Relaxed surfaces of Ba2BiAlS4Se (Pnma)

Miller indices refer to the conventional cell with roughly a = 12.3 Å, b = 9.0 Å, c = 8.9 Å. A slab's termination, or an adsorbate's site, needn't be the most stable one. Unless it was free, the lattice is the bulk crystal's, which may come from another functional.

A (011) slab (8 Al, 16 Ba, 8 Bi, 32 S and 8 Se atoms), relaxed in r2SCAN+rVV10:
72
Lattice="12.1925 0 0 0 12.7407 0 0 0 27.0455" pbc="T T F"
Se 3.507 3.761 7.862
Se 2.589 10.131 7.862
Ba 3.957 0.485 8.119
Ba 2.139 6.855 8.119
S 0.701 0.732 8.557
Bi 5.935 4.516 8.596
S 5.396 7.102 8.557
Bi 0.161 10.886 8.596
S 0.061 4.5 8.659
S 6.035 10.871 8.659
S 6.78 1.656 9.506
S 11.508 8.026 9.506
Ba 10.092 2.339 9.691
S 8.801 5.508 9.67
Ba 8.197 8.71 9.691
S 9.488 11.878 9.67
Al 10.975 5.832 9.817
Al 7.314 12.203 9.817
Al 1.155 0.415 10.748
Al 4.941 6.785 10.748
Ba 2.127 3.892 11.003
Ba 3.97 10.262 11.003
S 3.331 0.726 11.144
S 5.431 4.591 11.139
S 2.765 7.096 11.144
S 0.666 10.962 11.139
Bi 6.258 1.726 12.15
S 12.155 1.714 12.062
S 11.514 5.533 12.067
S 6.134 8.084 12.062
Bi 12.03 8.097 12.15
S 6.775 11.904 12.067
Se 8.765 2.412 12.768
Ba 8.238 5.687 12.761
Se 9.523 8.783 12.768
Ba 10.051 12.057 12.761
Ba 2.142 0.684 14.284
Se 2.669 3.958 14.278
Ba 3.954 7.054 14.284
Se 3.427 10.329 14.278
Bi 0.162 4.644 14.896
Bi 5.934 11.014 14.896
S 5.418 0.837 14.978
S 6.059 4.657 14.984
S 0.678 7.207 14.978
S 0.038 11.027 14.984
S 11.527 1.779 15.906
S 9.427 5.645 15.901
S 6.762 8.149 15.906
S 8.862 12.015 15.901
Ba 8.223 2.479 16.042
Ba 10.066 8.849 16.042
Al 7.251 5.955 16.297
Al 11.038 12.326 16.297
Al 4.878 0.538 17.229
Al 1.218 6.909 17.229
S 2.705 0.862 17.376
Ba 3.995 4.031 17.355
S 3.392 7.233 17.376
Ba 2.101 10.401 17.355
S 0.684 4.715 17.539
S 5.412 11.085 17.539
S 6.158 1.87 18.387
Bi 12.032 1.855 18.449
Bi 6.257 8.225 18.449
S 12.131 8.24 18.387
S 6.797 5.638 18.489
S 11.492 12.009 18.489
Ba 10.053 5.885 18.926
Ba 8.235 12.256 18.926
Se 9.603 2.61 19.183
Se 8.686 8.98 19.183

A (210) slab (12 Al, 24 Ba, 12 Bi, 48 S and 12 Se atoms), relaxed in r2SCAN+rVV10:
108
Lattice="9.0625 0 0 0 21.6667 0 0 0 29.4981" pbc="T T F"
S 7.485 7.114 7.942
S 6.109 17.947 7.942
Ba 8.217 1.166 8.126
Ba 5.377 11.999 8.126
S 1.054 3.791 8.282
S 3.477 14.624 8.282
S 4.216 9.023 8.388
S 0.316 19.857 8.388
Bi 0.258 8.851 8.58
Bi 4.273 19.684 8.58
Se 5.768 3.299 8.667
Se 7.826 14.132 8.667
Ba 3.513 5.717 9.011
Ba 1.018 16.55 9.011
Al 6.096 8.29 9.263
Al 7.498 19.123 9.263
S 2.901 0.727 9.47
S 1.63 11.561 9.47
S 7.434 10.086 9.868
S 6.16 20.919 9.868
Al 1.653 2.549 9.995
Al 2.878 13.382 9.995
Ba 8.006 4.978 10.461
Ba 5.588 15.811 10.461
Se 1.177 7.484 10.638
Se 3.354 18.317 10.638
Bi 4.838 1.917 10.764
Bi 8.756 12.75 10.764
S 8.881 1.834 11.039
S 4.713 12.667 11.039
S 5.635 7.133 11.132
S 7.959 17.966 11.132
S 2.983 3.709 11.431
S 1.548 14.542 11.431
Ba 3.468 9.697 11.524
Ba 1.064 20.53 11.524
Ba 7.995 8.528 12.945
Ba 5.598 19.361 12.945
S 6.153 3.712 13.039
S 7.441 14.545 13.039
S 3.444 0.287 13.262
S 1.087 11.121 13.262
S 0.25 5.587 13.448
S 4.282 16.421 13.448
Bi 4.265 5.481 13.603
Bi 0.266 16.315 13.603
Se 5.701 10.739 13.811
Se 7.893 21.572 13.811
Ba 1.065 2.432 13.965
Ba 3.466 13.265 13.965
Al 7.479 4.898 14.444
Al 6.115 15.731 14.444
S 2.902 8.145 14.461
S 1.63 18.978 14.461
S 6.161 6.661 15.037
S 7.433 17.494 15.037
Al 1.583 9.908 15.054
Al 2.948 20.741 15.054
Ba 5.597 1.54 15.533
Ba 7.997 12.374 15.533
Se 3.362 4.066 15.687
Se 1.169 14.9 15.687
Bi 4.797 9.324 15.895
Bi 8.796 20.158 15.895
S 8.813 9.218 16.051
S 4.781 20.052 16.051
S 7.975 3.685 16.236
S 5.619 14.518 16.236
S 1.622 0.26 16.46
S 2.909 11.093 16.46
Ba 1.067 6.278 16.553
Ba 3.464 17.111 16.553
Ba 5.595 5.109 17.975
Ba 7.999 15.942 17.975
S 7.515 0.263 18.067
S 6.079 11.097 18.067
S 3.427 7.672 18.366
S 1.104 18.506 18.366
S 4.349 2.139 18.459
S 0.182 12.972 18.459
Bi 0.307 2.055 18.734
Bi 4.224 12.889 18.734
Se 7.885 7.322 18.86
Se 5.709 18.155 18.86
Ba 1.057 9.828 19.038
Ba 3.475 20.661 19.038
Al 6.185 1.423 19.503
Al 7.409 12.257 19.503
S 1.629 4.72 19.63
S 2.902 15.553 19.63
S 7.433 3.245 20.028
S 6.161 14.078 20.028
Al 2.966 6.515 20.235
Al 1.565 17.349 20.235
Ba 5.55 9.089 20.487
Ba 8.044 19.922 20.487
Se 1.236 0.673 20.831
Se 3.295 11.507 20.831
Bi 8.805 5.955 20.918
Bi 4.789 16.788 20.918
S 4.847 5.782 21.11
S 8.747 16.616 21.11
S 5.586 0.181 21.217
S 8.008 11.015 21.217
Ba 3.685 2.807 21.372
Ba 0.846 13.64 21.372
S 1.578 7.691 21.556
S 2.953 18.525 21.556

A (100) slab (4 Al, 8 Ba, 4 Bi, 16 S and 4 Se atoms), relaxed in r2SCAN+rVV10:
36
Lattice="8.9553 0 0 0 9.0625 0 0 0 28.0598" pbc="T T F"
S 6.716 8.602 8.142
Bi 6.716 4.653 8.228
S 4.932 2.882 8.642
S 8.501 2.882 8.642
Al 6.716 1.523 9.058
Ba 4.524 8.036 10.261
Ba 8.909 8.036 10.261
S 2.239 5.766 10.627
Se 6.716 5.658 10.702
Se 2.239 1.14 11.263
S 6.716 1.138 11.335
Ba 4.544 3.475 11.864
Ba 8.888 3.475 11.864
Al 2.239 6.142 12.804
S 0.45 7.446 13.397
S 4.028 7.446 13.397
Bi 2.239 0.271 13.843
S 2.239 4.303 14.001
S 6.716 4.759 14.059
Bi 6.716 8.791 14.217
S 4.927 1.616 14.663
S 8.506 1.616 14.663
Al 6.716 2.921 15.256
Ba 0.067 5.587 16.196
Ba 4.411 5.587 16.196
S 2.239 7.924 16.725
Se 6.716 7.923 16.796
S 6.716 3.296 17.433
Se 2.239 3.404 17.358
Ba 0.046 1.027 17.799
Ba 4.431 1.027 17.799
Al 2.239 7.539 19.001
S 0.454 6.181 19.418
S 4.024 6.181 19.418
Bi 2.239 4.41 19.832
S 2.239 0.46 19.918

A (010) slab (8 Al, 16 Ba, 8 Bi, 32 S and 8 Se atoms), relaxed in r2SCAN+rVV10:
72
Lattice="9.0625 0 0 0 12.1925 0 0 0 33.5427" pbc="T T F"
S 2.909 0.652 8.178
Ba 3.41 3.945 8.242
S 1.623 6.748 8.178
Ba 1.121 10.041 8.242
Bi 4.826 0.144 10.044
Al 1.585 1.148 9.973
Se 5.708 2.63 10.026
Bi 8.767 6.24 10.044
Al 2.946 7.244 9.973
Se 7.886 8.726 10.026
S 4.726 5.978 10.11
S 8.868 12.075 10.11
S 1.218 3.323 10.187
S 3.313 9.419 10.187
S 2.955 0.593 11.765
S 1.577 6.689 11.765
Ba 8.034 2.117 12.319
Ba 3.538 3.91 12.295
Ba 5.559 8.213 12.319
Ba 0.993 10.006 12.295
S 7.479 5.42 12.734
S 6.114 11.516 12.734
S 0.211 0.03 14.532
S 5.694 2.753 14.535
Se 1.189 3.42 14.546
Al 6.163 4.926 14.528
Bi 0.319 5.948 14.513
S 4.321 6.127 14.532
S 7.9 8.849 14.535
Se 3.343 9.516 14.546
Al 7.431 11.022 14.528
Bi 4.212 12.044 14.513
S 7.483 5.434 16.299
S 6.111 11.53 16.299
Ba 8.032 2.129 16.68
Ba 5.561 8.225 16.68
Ba 3.501 3.968 16.863
Ba 1.03 10.064 16.863
S 2.952 0.662 17.244
S 1.58 6.758 17.244
Bi 4.851 0.149 19.03
Al 1.632 1.171 19.014
Se 5.72 2.676 18.997
S 1.163 3.343 19.008
S 4.742 6.066 19.011
Bi 8.743 6.245 19.03
Al 2.899 7.267 19.014
Se 7.874 8.772 18.997
S 3.368 9.439 19.008
S 8.852 12.162 19.011
S 2.948 0.677 20.808
S 1.583 6.773 20.808
Ba 8.07 2.186 21.247
Ba 3.503 3.979 21.224
Ba 5.524 8.283 21.247
Ba 1.028 10.075 21.224
S 7.486 5.503 21.778
S 6.108 11.599 21.778
S 0.195 0.118 23.433
S 5.75 2.774 23.356
S 4.337 6.214 23.433
S 7.844 8.87 23.356
Se 1.177 3.466 23.517
Bi 0.295 5.953 23.499
Se 3.355 9.563 23.517
Bi 4.236 12.049 23.499
Al 6.116 4.948 23.569
Al 7.478 11.044 23.569
Ba 7.942 2.151 25.3
Ba 5.652 8.247 25.3
S 7.44 5.445 25.365
S 6.154 11.541 25.365
